Relaxed crystal structures

LiCd2Ge (Fm-3m), relaxed in r2SCAN:
{"group": "Fm-3m", "cell": {"a": 6.806}, "sites": [["Ge", "4a", 0, 0, 0], ["Li", "4b", 0.5, 0.5, 0.5], ["Cd", "8c", 0.25, 0.25, 0.25]]}

LiCd2Ge (F-43m), relaxed in r2SCAN:
{"group": "F-43m", "cell": {"a": 6.778}, "sites": [["Ge", "4a", 0, 0, 0], ["Cd", "4b", 0.5, 0.5, 0.5], ["Cd", "4c", 0.25, 0.25, 0.25], ["Li", "4d", 0.75, 0.75, 0.75]]}

ScMgCd2 (Fm-3m), relaxed in r2SCAN:
{"group": "Fm-3m", "cell": {"a": 6.941}, "sites": [["Sc", "4a", 0, 0, 0], ["Mg", "4b", 0.5, 0.5, 0.5], ["Cd", "8c", 0.25, 0.25, 0.25]]}

LuMgCd2 (Fm-3m), relaxed in r2SCAN:
{"group": "Fm-3m", "cell": {"a": 7.07}, "sites": [["Lu", "4a", 0, 0, 0], ["Mg", "4b", 0.5, 0.5, 0.5], ["Cd", "8c", 0.25, 0.25, 0.25]]}

LiZrCd2 (Fm-3m), relaxed in r2SCAN:
{"group": "Fm-3m", "cell": {"a": 6.829}, "sites": [["Zr", "4a", 0, 0, 0], ["Li", "4b", 0.5, 0.5, 0.5], ["Cd", "8c", 0.25, 0.25, 0.25]]}

YMgCd2 (Fm-3m), relaxed in PBEsol:
{"group": "Fm-3m", "cell": {"a": 7.095}, "sites": [["Y", "4a", 0, 0, 0], ["Mg", "4b", 0.5, 0.5, 0.5], ["Cd", "8c", 0.25, 0.25, 0.25]]}

Sc2Mg2Cd3Zn (P-4m2), relaxed in r2SCAN:
{"group": "P-4m2", "cell": {"a": 4.826, "c": 6.898}, "sites": [["Zn", "1a", 0, 0, 0], ["Cd", "1b", 0.5, 0.5, 0], ["Cd", "1c", 0.5, 0.5, 0.5], ["Cd", "1d", 0, 0, 0.5], ["Sc", "2g", 0, 0.5, 0.2386], ["Mg", "2g", 0, 0.5, 0.7563]]}

LiThCd2 (Fm-3m), relaxed in PBEsol:
{"group": "Fm-3m", "cell": {"a": 7.229}, "sites": [["Th", "4a", 0, 0, 0], ["Li", "4b", 0.5, 0.5, 0.5], ["Cd", "8c", 0.25, 0.25, 0.25]]}

Sc2Mg2HgCd3 (R3m), relaxed in PBEsol:
{"group": "R3m", "cell": {"a": 4.857, "c": 23.792}, "sites": [["Sc", "3a", 0, 0, 0], ["Hg", "3a", 0, 0, 0.1235], ["Mg", "3a", 0, 0, 0.2473], ["Cd", "3a", 0, 0, 0.3709], ["Sc", "3a", 0, 0, 0.4963], ["Cd", "3a", 0, 0, 0.6227], ["Mg", "3a", 0, 0, 0.7488], ["Cd", "3a", 0, 0, 0.8753]]}

LaCd3 (Cmcm), relaxed in r2SCAN:
{"group": "Cmcm", "cell": {"a": 4.952, "b": 11.32, "c": 7.294}, "sites": [["La", "4c", 0, 0.0941, 0.25], ["Cd", "4c", 0, 0.7973, 0.25], ["Cd", "8f", 0, 0.3778, 0.054]]}

LiSc2Cd4Al (P4/mmm), relaxed in PBEsol:
{"group": "P4/mmm", "cell": {"a": 4.753, "c": 6.783}, "sites": [["Li", "1a", 0, 0, 0], ["Al", "1d", 0.5, 0.5, 0.5], ["Sc", "1c", 0.5, 0.5, 0], ["Sc", "1b", 0, 0, 0.5], ["Cd", "4i", 0, 0.5, 0.2436]]}

CaYCd2 (Fm-3m), relaxed in r2SCAN:
{"group": "Fm-3m", "cell": {"a": 7.522}, "sites": [["Y", "4a", 0, 0, 0], ["Ca", "4b", 0.5, 0.5, 0.5], ["Cd", "8c", 0.25, 0.25, 0.25]]}

Sc2Mg3Cd3 (P-4m2), relaxed in r2SCAN:
{"group": "P-4m2", "cell": {"a": 4.927, "c": 6.972}, "sites": [["Mg", "1a", 0, 0, 0], ["Cd", "1b", 0.5, 0.5, 0], ["Cd", "1c", 0.5, 0.5, 0.5], ["Cd", "1d", 0, 0, 0.5], ["Sc", "2g", 0, 0.5, 0.2563], ["Mg", "2g", 0, 0.5, 0.7474]]}

Sc2Mg3Cd3 (R3m), relaxed in PBEsol:
{"group": "R3m", "cell": {"a": 4.887, "c": 23.954}, "sites": [["Sc", "3a", 0, 0, 0.9985], ["Mg", "3a", 0, 0, 0.1262], ["Mg", "3a", 0, 0, 0.2532], ["Cd", "3a", 0, 0, 0.3805], ["Sc", "3a", 0, 0, 0.5055], ["Cd", "3a", 0, 0, 0.6277], ["Mg", "3a", 0, 0, 0.75], ["Cd", "3a", 0, 0, 0.8729]]}

LuScMg3Cd3 (Pmm2), relaxed in r2SCAN:
{"group": "Pmm2", "cell": {"a": 4.975, "b": 4.968, "c": 7.044}, "sites": [["Mg", "1a", 0, 0, 0.006], ["Cd", "1d", 0.5, 0.5, 0.0054], ["Cd", "1d", 0.5, 0.5, 0.4924], ["Cd", "1a", 0, 0, 0.4932], ["Sc", "1b", 0, 0.5, 0.2561], ["Lu", "1c", 0.5, 0, 0.7435], ["Mg", "1b", 0, 0.5, 0.7469], ["Mg", "1c", 0.5, 0, 0.2512]]}
